Relaxed structures from a DFT study of Si on Ge's site at the 30° Shockley partial in Ge (Fd-3m)

They can include metastable forms and reference structures, such as a clean host or a free molecule. Learned potentials proposed many of the starting structures, and made any amorphous part.

The defect in the dipole's cell (Ge575Si), relaxed in r2SCAN:
576
Lattice="21.4749 -19.7064 0.976 20.3655 19.7064 -0.8394 0 0 16.0607" pbc="T T T"
Ge 12.515 9.423 -0.337
Ge 28.772 10.252 -0.281
Ge 17.225 6.145 -0.163
Ge 26.495 6.961 -0.191
Ge 26.472 9.411 -0.199
Ge 14.854 10.235 -0.215
Ge 14.881 12.706 -0.19
Ge 21.943 2.859 -0.054
Ge 17.28 3.686 -0.094
Ge 24.246 3.685 -0.082
Ge 24.189 6.139 -0.137
Ge 19.547 6.958 -0.134
Ge 19.526 9.417 -0.149
Ge 21.846 10.233 -0.146
Ge 21.853 12.692 -0.115
Ge 17.221 13.518 -0.125
Ge 24.169 13.512 -0.143
Ge 24.205 15.97 -0.076
Ge 17.28 15.98 -0.046
Ge 19.62 16.808 -0.021
Ge 19.746 -0.418 0.086
Ge 15.2 0.404 0.072
Ge 22.045 0.404 0.063
Ge 12.935 -0.431 0.153
Ge 12.97 -2.902 0.286
Ge 26.89 -2.863 0.267
Ge 29.329 -6.947 0.425
Ge 10.748 -6.305 0.459
Ge 31.664 -6.089 0.527
Ge 10.741 -3.898 0.458
Ge 31.669 -3.591 0.465
Ge 8.41 -7.023 0.584
Ge 6.142 -2.896 0.702
Ge 34.04 -2.83 0.878
Ge 6.203 -0.41 0.878
Ge 3.946 0.428 0.977
Ge 41.292 -0.425 1.11
Ge 39.008 0.417 1.172
Ge 4.232 2.886 1.203
Ge 34.263 -0.38 1.346
Ge 6.601 3.687 1.282
Ge 6.648 6.155 1.368
Ge 34.563 3.768 1.486
Ge 34.584 6.206 1.538
Ge 8.997 6.94 1.579
Ge 11.347 10.27 1.641
Ge 32.258 3.002 1.717
Ge 13.712 6.136 1.747
Ge 29.959 7.011 1.671
Ge 29.944 9.449 1.694
Ge 9.6 -0.655 1.793
Ge 11.434 2.809 1.753
Ge 13.755 3.67 1.832
Ge 27.668 6.155 1.804
Ge 16.041 6.959 1.828
Ge 16.03 9.423 1.807
Ge 25.315 10.226 1.819
Ge 25.314 12.676 1.844
Ge 18.459 2.862 1.938
Ge 25.422 2.866 1.924
Ge 20.772 3.68 1.942
Ge 27.716 3.701 1.857
Ge 20.714 6.136 1.883
Ge 23.027 6.955 1.872
Ge 23.003 9.409 1.858
Ge 18.359 10.237 1.855
Ge 18.375 12.699 1.887
Ge 20.702 13.517 1.903
Ge 30.092 -0.392 2.018
Ge 25.553 0.41 2.017
Ge 20.753 15.976 1.978
Ge 23.075 16.806 1.957
Ge 16.287 -0.421 2.134
Ge 23.253 -0.418 2.06
Ge 11.749 0.382 2.133
Ge 18.587 0.407 2.091
Ge 18.757 -16.816 2.19
Ge 21.081 -15.986 2.169
Ge 21.137 -13.528 2.247
Ge 21.069 -3.69 2.209
Ge 16.422 -2.877 2.224
Ge 23.381 -2.872 2.213
Ge 16.526 -12.688 2.305
Ge 23.464 -12.709 2.263
Ge 16.526 -10.238 2.331
Ge 23.48 -10.247 2.295
Ge 18.837 -9.42 2.292
Ge 25.81 -9.433 2.343
Ge 18.813 -6.965 2.279
Ge 25.799 -6.968 2.323
Ge 14.173 -6.167 2.345
Ge 21.126 -6.147 2.268
Ge 14.129 -3.713 2.291
Ge 28.085 -3.68 2.319
Ge 28.127 -6.146 2.404
Ge 9.582 -3.012 2.433
Ge 30.406 -2.819 2.398
Ge 32.241 0.645 2.357
Ge 30.493 -10.279 2.51
Ge 11.899 -9.466 2.453
Ge 11.883 -7.026 2.477
Ge 32.843 -6.949 2.571
Ge 7.256 -6.218 2.611
Ge 7.277 -3.78 2.655
Ge 35.192 -6.163 2.782
Ge 7.578 0.374 2.802
Ge 35.238 -3.695 2.868
Ge 37.608 -2.895 2.947
Ge 2.829 -0.427 2.977
Ge 0.545 0.416 3.039
Ge 37.894 -0.437 3.174
Ge 35.638 0.4 3.272
Ge 7.8 2.823 3.271
Ge 35.698 2.886 3.443
Ge 10.176 6.081 3.624
Ge 33.43 7.01 3.566
Ge 10.172 3.583 3.686
Ge 31.099 3.886 3.692
Ge 31.093 6.292 3.691
Ge 12.511 6.939 3.726
Ge 12.515 9.424 3.679
Ge 28.79 10.236 3.733
Ge 26.506 6.967 3.821
Ge 26.479 9.417 3.815
Ge 14.852 10.242 3.802
Ge 14.873 12.715 3.83
Ge 14.95 2.853 3.884
Ge 28.871 2.891 3.864
Ge 17.273 3.678 3.924
Ge 24.256 3.683 3.93
Ge 17.219 6.139 3.854
Ge 24.201 6.139 3.876
Ge 19.542 6.956 3.881
Ge 19.525 9.415 3.865
Ge 21.846 10.234 3.869
Ge 21.86 12.694 3.898
Ge 17.214 13.519 3.899
Ge 24.179 13.513 3.87
Ge 24.226 15.973 3.934
Ge 28.905 0.42 3.998
Ge 21.953 2.862 3.959
Ge 17.267 15.98 3.982
Ge 19.605 16.808 4.001
Ge 19.796 -0.414 4.088
Ge 26.641 -0.414 4.079
Ge 15.074 0.401 4.121
Ge 22.094 0.407 4.065
Ge 22.215 -16.818 4.17
Ge 17.634 -15.98 4.226
Ge 24.556 -15.988 4.194
Ge 17.595 -3.696 4.232
Ge 24.56 -3.696 4.245
Ge 19.897 -2.87 4.204
Ge 12.767 -0.457 4.232
Ge 17.671 -13.523 4.293
Ge 24.619 -13.526 4.274
Ge 19.987 -12.702 4.265
Ge 26.959 -12.716 4.341
Ge 19.994 -10.244 4.296
Ge 15.368 -9.422 4.349
Ge 22.314 -9.427 4.299
Ge 15.346 -6.973 4.341
Ge 22.293 -6.968 4.285
Ge 24.615 -6.154 4.314
Ge 17.651 -6.15 4.287
Ge 12.972 -2.905 4.308
Ge 26.875 -2.863 4.285
Ge 13.069 -10.265 4.431
Ge 26.986 -10.245 4.366
Ge 29.334 -6.948 4.439
Ge 29.325 -9.432 4.488
Ge 10.701 -6.177 4.483
Ge 31.673 -6.094 4.538
Ge 10.684 -3.713 4.49
Ge 31.686 -3.6 4.474
Ge 8.408 -7.023 4.6
Ge 6.185 -2.926 4.708
Ge 6.399 -0.459 4.823
Ge 34.076 -2.855 4.876
Ge 4.097 0.407 4.941
Ge 32.312 0.638 4.924
Ge 41.227 -0.426 5.172
Ge 38.941 0.415 5.246
Ge 4.252 2.876 5.206
Ge 34.449 -0.421 5.255
Ge 6.614 3.678 5.277
Ge 6.657 6.149 5.372
Ge 34.587 3.776 5.477
Ge 34.593 6.213 5.548
Ge 32.292 2.99 5.598
Ge 9.002 6.939 5.59
Ge 29.953 7.017 5.738
Ge 29.943 9.453 5.737
Ge 11.346 10.272 5.657
Ge 11.403 2.792 5.783
Ge 13.701 6.124 5.766
Ge 27.661 6.157 5.827
Ge 16.034 6.95 5.844
Ge 16.027 9.417 5.82
Ge 25.314 10.223 5.834
Ge 30.266 -0.366 5.925
Ge 25.414 2.867 5.95
Ge 13.737 3.652 5.852
Ge 27.706 3.704 5.869
Ge 20.717 6.137 5.895
Ge 23.029 6.953 5.882
Ge 23.002 9.408 5.872
Ge 18.359 10.232 5.869
Ge 18.38 12.694 5.899
Ge 25.308 12.672 5.866
Ge 20.707 13.516 5.915
Ge 18.465 2.863 5.95
Ge 20.776 3.681 5.955
Ge 20.761 15.975 5.986
Ge 23.087 16.807 5.963
Ge 16.325 -0.422 6.099
Ge 23.225 -0.419 6.109
Ge 18.615 0.408 6.073
Ge 25.515 0.411 6.083
Ge 18.752 -16.817 6.218
Ge 21.078 -15.985 6.195
Ge 21.065 -3.691 6.227
Ge 16.427 -2.877 6.231
Ge 23.376 -2.873 6.231
Ge 21.133 -13.525 6.266
Ge 16.533 -12.683 6.315
Ge 23.46 -12.703 6.282
Ge 16.527 -10.234 6.346
Ge 23.481 -10.241 6.312
Ge 18.838 -9.418 6.309
Ge 18.811 -6.964 6.299
Ge 25.806 -6.96 6.337
Ge 21.124 -6.147 6.286
Ge 14.136 -3.715 6.312
Ge 28.103 -3.662 6.329
Ge 11.574 0.355 6.256
Ge 11.898 -9.466 6.443
Ge 25.812 -9.426 6.361
Ge 11.887 -7.029 6.442
Ge 14.179 -6.169 6.354
Ge 28.139 -6.134 6.414
Ge 30.437 -2.801 6.398
Ge 30.494 -10.281 6.525
Ge 32.837 -6.948 6.591
Ge 7.248 -6.225 6.632
Ge 9.55 -3.002 6.582
Ge 7.254 -3.788 6.703
Ge 35.183 -6.157 6.809
Ge 35.224 -3.686 6.905
Ge 2.898 -0.424 6.935
Ge 7.392 0.411 6.926
Ge 37.585 -2.886 6.975
Ge 0.612 0.417 7.009
Ge 37.742 -0.416 7.241
Ge 9.529 -0.65 7.257
Ge 7.764 2.845 7.305
Ge 35.44 0.449 7.358
Ge 35.655 2.916 7.477
Ge 10.167 6.084 7.643
Ge 33.434 7.011 7.58
Ge 10.153 3.59 7.707
Ge 31.157 3.701 7.689
Ge 31.14 6.164 7.696
Ge 12.506 6.939 7.742
Ge 12.515 9.423 7.693
Ge 28.772 10.253 7.749
Ge 26.495 6.961 7.84
Ge 26.473 9.411 7.831
Ge 14.854 10.235 7.815
Ge 14.881 12.706 7.84
Ge 14.965 2.853 7.896
Ge 28.87 2.893 7.873
Ge 17.28 3.686 7.936
Ge 17.225 6.145 7.867
Ge 24.189 6.139 7.894
Ge 19.547 6.958 7.896
Ge 19.526 9.417 7.881
Ge 21.847 10.233 7.885
Ge 21.853 12.692 7.916
Ge 17.22 13.518 7.907
Ge 24.169 13.512 7.887
Ge 29.074 0.446 7.95
Ge 21.945 2.86 7.977
Ge 24.248 3.685 7.95
Ge 17.28 15.98 7.987
Ge 24.205 15.97 7.955
Ge 19.62 16.809 8.01
Ge 19.747 -0.417 8.117
Ge 26.766 -0.411 8.06
Ge 15.2 0.404 8.103
Ge 22.045 0.404 8.093
Ge 22.231 -16.817 8.181
Ge 17.614 -15.982 8.247
Ge 24.57 -15.99 8.2
Ge 17.586 -3.693 8.25
Ge 19.889 -2.872 8.222
Ge 12.935 -0.431 8.183
Ge 17.661 -13.524 8.311
Ge 24.625 -13.528 8.282
Ge 19.98 -12.704 8.283
Ge 19.994 -10.245 8.312
Ge 22.315 -9.425 8.316
Ge 22.299 -6.966 8.3
Ge 17.64 -6.149 8.305
Ge 24.622 -6.149 8.327
Ge 24.568 -3.689 8.258
Ge 12.97 -2.902 8.316
Ge 26.89 -2.864 8.297
Ge 26.966 -12.723 8.351
Ge 26.988 -10.251 8.379
Ge 13.052 -10.248 8.447
Ge 15.362 -9.429 8.365
Ge 15.335 -6.978 8.359
Ge 29.325 -9.433 8.502
Ge 29.329 -6.948 8.455
Ge 10.749 -6.306 8.491
Ge 10.742 -3.899 8.49
Ge 31.669 -3.592 8.495
Ge 8.411 -7.023 8.614
Ge 31.664 -6.089 8.557
Ge 6.142 -2.896 8.732
Ge 34.04 -2.829 8.911
Ge 6.203 -0.411 8.908
Ge 3.946 0.428 9.007
Ge 41.292 -0.425 9.142
Ge 39.008 0.418 9.204
Ge 4.232 2.886 9.233
Ge 6.602 3.687 9.312
Ge 34.263 -0.379 9.383
Ge 6.648 6.154 9.399
Ge 34.564 3.768 9.535
Ge 34.584 6.206 9.569
Ge 8.997 6.94 9.61
Ge 32.258 3.003 9.746
Ge 29.959 7.011 9.701
Ge 29.944 9.449 9.725
Ge 11.347 10.27 9.671
Ge 9.6 -0.655 9.823
Ge 11.435 2.809 9.783
Ge 13.713 6.136 9.777
Ge 27.668 6.155 9.835
Ge 16.03 9.423 9.837
Ge 25.315 10.226 9.849
Ge 13.755 3.67 9.862
Ge 27.717 3.701 9.893
Ge 20.714 6.136 9.913
Ge 16.041 6.959 9.858
Ge 23.027 6.954 9.902
Ge 23.003 9.409 9.889
Ge 18.359 10.237 9.885
Ge 18.375 12.7 9.918
Ge 25.314 12.676 9.875
Ge 20.702 13.518 9.933
Ge 30.092 -0.392 10.049
Ge 25.554 0.41 10.048
Ge 18.459 2.862 9.968
Ge 25.422 2.866 9.958
Ge 20.772 3.68 9.973
Ge 20.753 15.977 10.009
Ge 23.076 16.806 9.987
Ge 23.254 -0.417 10.09
Ge 18.587 0.407 10.122
Ge 18.756 -16.815 10.228
Ge 21.081 -15.986 10.205
Ge 21.069 -3.69 10.239
Ge 23.381 -2.872 10.243
Ge 16.287 -0.421 10.164
Ge 11.749 0.382 10.163
Ge 21.137 -13.527 10.278
Ge 16.526 -12.687 10.337
Ge 23.464 -12.709 10.294
Ge 23.48 -10.247 10.326
Ge 18.837 -9.42 10.322
Ge 18.813 -6.965 10.309
Ge 21.126 -6.147 10.298
Ge 14.129 -3.712 10.322
Ge 28.085 -3.68 10.349
Ge 16.422 -2.877 10.255
Ge 16.526 -10.238 10.362
Ge 25.81 -9.433 10.374
Ge 25.799 -6.969 10.353
Ge 14.173 -6.167 10.377
Ge 28.127 -6.146 10.435
Ge 30.405 -2.82 10.428
Ge 32.24 0.647 10.388
Ge 30.493 -10.279 10.54
Ge 11.899 -9.466 10.489
Ge 11.883 -7.026 10.511
Ge 9.582 -3.012 10.463
Ge 32.843 -6.949 10.601
Ge 7.256 -6.218 10.642
Ge 7.277 -3.78 10.685
Ge 35.192 -6.164 10.812
Ge 7.578 0.374 10.832
Ge 35.238 -3.697 10.899
Ge 37.605 -2.891 10.978
Ge 2.83 -0.427 11.008
Ge 0.546 0.416 11.07
Ge 37.89 -0.431 11.206
Ge 35.634 0.411 11.311
Ge 7.801 2.822 11.301
Ge 35.678 2.901 11.515
Ge 33.433 7.001 11.602
Ge 10.172 3.583 11.716
Ge 31.108 3.886 11.726
Ge 10.176 6.08 11.654
Ge 31.093 6.292 11.721
Ge 12.515 9.424 11.709
Ge 12.511 6.938 11.756
Ge 26.479 9.418 11.845
Ge 14.853 10.241 11.832
Ge 28.789 10.236 11.763
Ge 14.95 2.853 11.914
Ge 28.877 2.891 11.899
Ge 17.218 6.139 11.884
Ge 24.2 6.139 11.907
Ge 19.541 6.956 11.912
Ge 26.506 6.967 11.852
Ge 19.525 9.415 11.895
Ge 21.846 10.234 11.899
Ge 14.874 12.714 11.861
Ge 21.86 12.694 11.928
Ge 17.213 13.521 11.929
Ge 24.179 13.514 11.9
Ge 28.907 0.42 12.03
Ge 21.952 2.861 11.99
Ge 17.272 3.679 11.954
Ge 24.255 3.683 11.962
Ge 17.266 15.983 12.012
Ge 24.226 15.973 11.964
Ge 19.605 16.808 12.032
Ge 19.795 -0.415 12.119
Ge 26.642 -0.414 12.11
Ge 22.094 0.407 12.095
Ge 22.219 -16.818 12.202
Ge 24.559 -15.988 12.225
Ge 19.897 -2.87 12.235
Ge 15.074 0.401 12.152
Ge 17.624 -15.979 12.263
Ge 17.671 -13.523 12.324
Ge 24.619 -13.526 12.305
Ge 19.986 -12.702 12.295
Ge 19.993 -10.244 12.326
Ge 22.313 -9.427 12.33
Ge 22.293 -6.969 12.315
Ge 17.651 -6.151 12.318
Ge 24.615 -6.154 12.344
Ge 17.595 -3.697 12.263
Ge 24.56 -3.696 12.276
Ge 12.972 -2.904 12.339
Ge 26.875 -2.863 12.316
Ge 12.767 -0.457 12.262
Ge 26.959 -12.715 12.371
Ge 26.986 -10.245 12.396
Ge 15.367 -9.424 12.38
Ge 15.346 -6.974 12.372
Ge 13.071 -10.272 12.465
Ge 29.325 -9.432 12.518
Ge 29.334 -6.949 12.469
Ge 10.701 -6.175 12.514
Ge 10.684 -3.712 12.521
Ge 31.686 -3.601 12.504
Ge 8.407 -7.023 12.631
Ge 31.673 -6.095 12.568
Ge 6.185 -2.926 12.738
Ge 34.075 -2.859 12.906
Ge 6.4 -0.459 12.854
Ge 4.098 0.407 12.971
Ge 32.317 0.647 12.955
Ge 41.227 -0.426 13.203
Ge 4.254 2.876 13.237
Ge 34.446 -0.428 13.285
Ge 38.942 0.417 13.277
Ge 6.616 3.678 13.307
Ge 6.657 6.149 13.403
Si 34.582 3.774 13.512
Ge 32.327 3.003 13.628
Ge 34.592 6.169 13.578
Ge 9.003 6.939 13.62
Ge 11.346 10.271 13.687
Ge 11.403 2.792 13.813
Ge 13.701 6.124 13.797
Ge 29.954 7.016 13.769
Ge 29.943 9.453 13.768
Ge 13.737 3.652 13.882
Ge 27.706 3.704 13.899
Ge 20.716 6.137 13.925
Ge 27.662 6.158 13.857
Ge 16.034 6.95 13.874
Ge 23.029 6.954 13.913
Ge 16.027 9.416 13.851
Ge 23.002 9.408 13.902
Ge 18.359 10.232 13.899
Ge 25.313 10.223 13.864
Ge 18.38 12.694 13.929
Ge 25.308 12.673 13.896
Ge 20.707 13.516 13.945
Ge 30.27 -0.36 13.957
Ge 18.464 2.863 13.98
Ge 25.414 2.867 13.98
Ge 20.775 3.681 13.985
Ge 20.761 15.975 14.016
Ge 23.087 16.807 13.993
Ge 16.325 -0.422 14.129
Ge 23.225 -0.419 14.139
Ge 18.615 0.408 14.103
Ge 25.515 0.411 14.113
Ge 18.753 -16.815 14.249
Ge 21.079 -15.984 14.225
Ge 21.134 -13.525 14.297
Ge 16.525 -12.692 14.345
Ge 23.46 -12.702 14.312
Ge 23.482 -10.241 14.342
Ge 18.835 -9.423 14.339
Ge 18.81 -6.968 14.329
Ge 21.122 -6.15 14.316
Ge 14.135 -3.715 14.343
Ge 21.065 -3.693 14.257
Ge 16.427 -2.878 14.262
Ge 23.375 -2.874 14.262
Ge 11.574 0.356 14.286
Ge 16.523 -10.241 14.377
Ge 25.813 -9.425 14.391
Ge 25.807 -6.959 14.367
Ge 14.179 -6.169 14.384
Ge 28.14 -6.132 14.445
Ge 28.105 -3.659 14.359
Ge 30.439 -2.798 14.428
Ge 11.898 -9.466 14.473
Ge 11.887 -7.03 14.472
Ge 30.494 -10.281 14.555
Ge 32.837 -6.948 14.622
Ge 9.549 -3.001 14.612
Ge 7.248 -6.224 14.663
Ge 7.254 -3.788 14.734
Ge 35.183 -6.159 14.839
Ge 35.224 -3.688 14.934
Ge 37.583 -2.883 15.005
Ge 2.899 -0.424 14.965
Ge 0.613 0.417 15.039
Ge 7.392 0.412 14.957
Ge 9.529 -0.648 15.287
Ge 37.738 -0.412 15.269
Ge 7.764 2.845 15.335
Ge 35.436 0.456 15.381
Ge 35.636 2.929 15.471
Ge 33.436 7.002 15.604
Ge 10.154 3.59 15.738
Ge 31.166 3.7 15.714
Ge 10.167 6.085 15.674
Ge 31.141 6.162 15.727
Ge 12.506 6.939 15.773
Ge 14.965 2.853 15.926
Ge 28.875 2.893 15.899
Ge 29.074 0.446 15.981
Ge 26.766 -0.411 16.09
Ge 22.234 -16.817 16.209
Ge 24.572 -15.99 16.23
Ge 17.605 -15.982 16.272
Ge 17.661 -13.524 16.34
Ge 24.626 -13.528 16.313
Ge 19.98 -12.704 16.313
Ge 19.994 -10.245 16.342
Ge 22.314 -9.425 16.346
Ge 22.298 -6.966 16.33
Ge 17.64 -6.151 16.335
Ge 17.586 -3.694 16.28
Ge 24.568 -3.689 16.288
Ge 19.889 -2.872 16.252
Ge 26.967 -12.723 16.381
Ge 26.988 -10.25 16.409
Ge 15.361 -9.431 16.395
Ge 15.334 -6.98 16.389
Ge 24.622 -6.149 16.358
Ge 13.054 -10.255 16.473
Ge 29.325 -9.432 16.532
